Relaxed structures from a DFT study of an O vacancy holding one H in amorphous In-Ga-Zn oxide (In:Ga:Zn = 1:4:1)

They can include metastable forms and reference structures, such as a clean host or a free molecule. Learned potentials proposed many of the starting structures, and made any amorphous part.

A periodic cell (Ga48HIn12O101Zn12, charge +1), relaxed in HSE06:
174
Lattice="12.8658 0 0 0 12.8658 0 0 0 12.8658" pbc="T T T"
O 10.2 1.858 0.094
Ga 0.178 7.444 0.184
Zn 8.526 9.879 0.215
O 12.582 3.578 0.421
O 9.257 11.988 0.395
O 7.301 1.954 0.529
Ga 9.809 6.5 0.517
Zn 4.628 4.666 0.641
O 0.068 9.254 0.62
Ga 3.996 11.468 0.603
O 4.133 0.696 0.702
Ga 8.779 0.847 0.744
O 1.888 6.976 0.699
In 6.522 7.174 0.663
Ga 7.867 3.834 0.769
O 6.475 9.408 0.82
O 9.524 4.682 0.947
O 2.137 11.763 1.046
O 11.616 6.656 1.051
In 1.984 0.997 1.324
Ga 11.501 2.302 1.272
Ga 5.685 1.485 1.417
O 6.567 5.088 1.447
Zn 12.251 4.961 1.749
O 12.774 1.066 1.769
O 3.082 4.587 1.792
O 9.32 9.887 1.94
Ga 2.083 6.012 2.246
Ga 12.513 9.685 2.341
Ga 9.887 11.625 2.264
O 5.226 2.964 2.375
O 9.212 6.836 2.35
O 4.359 10.907 2.398
O 11.787 11.391 2.429
O 9.426 0.601 2.508
Ga 5.726 9.632 2.476
H 0.524 7.601 2.61
O 5.589 7.796 2.588
O 6.477 0.408 2.661
O 8.069 3.312 2.741
O 11.115 3.281 2.813
O 2.468 2.11 2.928
Ga 9.593 8.45 2.998
Zn 2.52 11.051 2.961
In 9.459 4.886 3.138
O 0.645 5.271 3.138
Ga 3.653 3.564 3.233
Ga 12.788 12.74 3.17
Ga 6.444 4.23 3.258
O 11.333 8.81 3.516
O 1.167 9.845 3.457
O 2.932 7.141 3.552
O 1.672 12.626 3.725
In 8.058 1.46 3.893
O 4.858 5.021 3.87
Ga 4.72 6.814 3.87
Ga 1.376 8.066 3.865
O 6.449 10.555 3.923
Ga 5.838 12.319 4.085
O 9.575 11.283 4.224
Ga 11.284 2.353 4.425
O 7.652 5.394 4.36
O 8.415 8.608 4.42
O 11.758 0.541 4.524
Ga 2.674 1.154 4.533
O 10.587 5.608 4.717
O 4.436 0.388 4.912
O 6.606 2.846 4.923
Ga 8.049 10.427 4.872
O 3.56 2.886 4.989
In 12.692 5.537 5.077
Ga 7.574 7.109 5.055
O 9.623 2.192 5.186
O 7.292 12.81 5.16
O 5.761 7.457 5.281
O 0.348 7.686 5.327
Ga 11.814 8.938 5.281
O 12.463 3.349 5.351
Ga 10.804 12.027 5.362
Ga 5.086 2.093 5.602
O 12.107 10.735 5.728
Zn 7.515 4.179 6.045
O 1.629 4.909 6.048
O 1.794 1.441 6.243
Ga 1.095 3.167 6.358
Ga 10.051 5.762 6.506
O 8.444 6.765 6.664
O 10.878 8.399 6.722
O 8.114 10.457 6.682
O 1.765 11.408 6.743
O 3.257 7.296 6.812
Ga 4.865 8.002 6.807
O 4.842 9.875 6.782
O 10.088 12.603 6.917
Zn 8.015 12.578 6.972
Ga 9.627 2.376 7.052
O 9.22 4.189 7.055
O 11.793 5.916 7.083
O 6.32 4.984 7.338
Ga 3.295 10.612 7.314
O 5.015 2.121 7.445
Ga 2.414 5.841 7.418
Ga 0.124 10.72 7.423
Ga 1.93 0.291 7.686
Zn 9.72 9.6 7.701
O 8.154 1.563 7.75
Ga 12.299 7.554 7.812
O 0.64 9.015 7.925
O 11.133 1.897 8.006
Ga 7.232 6.44 8.087
O 3.667 12.334 8.146
O 0.664 3.382 8.16
O 3.357 4.318 8.206
O 6.053 7.857 8.181
O 6.563 12.208 8.242
In 6.627 10.028 8.279
Ga 5.221 0.56 8.383
Ga 5.253 3.944 8.4
O 11.374 10.747 8.481
O 0.263 12.654 8.462
Ga 11.128 12.752 8.453
O 1.283 6.64 8.708
Ga 11.919 3.181 9.036
O 8.403 9.27 9.017
O 2.946 9.943 9.006
Ga 2.194 3.263 9.161
O 2.343 1.445 9.345
O 11.444 7.815 9.443
Ga 1.876 8.444 9.379
Ga 7.896 1.77 9.557
O 6.317 2.785 9.592
O 8.222 6.319 9.572
O 11.23 4.695 9.736
O 5.299 5.112 9.933
Ga 3.77 11.354 9.946
O 9.335 2.772 10.088
O 5.436 10.589 10.056
O 5.008 0.388 10.238
O 10.505 12.795 10.153
In 11.822 9.838 10.385
In 9.143 4.742 10.5
Ga 11.626 6.335 10.478
O 3.113 7.437 10.539
In 0.777 0.303 10.551
O 12.45 2.183 10.613
Zn 1.849 5.99 10.612
Zn 5.021 6.887 10.574
In 8.581 8.14 10.723
O 7.86 0.439 10.804
O 1.849 4.07 10.782
O 0.853 9.034 10.833
Ga 6.486 12.14 10.897
Zn 10.5 1.585 11.094
Ga 5.998 3.861 11.074
O 2.655 12.14 11.135
Zn 9.398 11.586 11.21
O 6.328 8.12 11.256
O 10.066 9.651 11.414
O 7.618 10.629 11.423
O 12.759 11.552 11.4
In 3.756 1.355 11.547
O 10.082 6.358 11.487
O 0.198 6.347 11.558
Ga 0.671 3.159 11.837
O 7.559 4.356 11.852
Ga 5.92 9.81 11.875
O 1.738 1.647 12.202
O 4.742 3.123 12.178
In 1.449 10.477 12.281
O 5.476 11.615 12.429
Zn 3.341 7.822 12.565
O 3.5 9.768 12.59
O 4.745 6.455 12.699
O 8.441 7.712 12.86
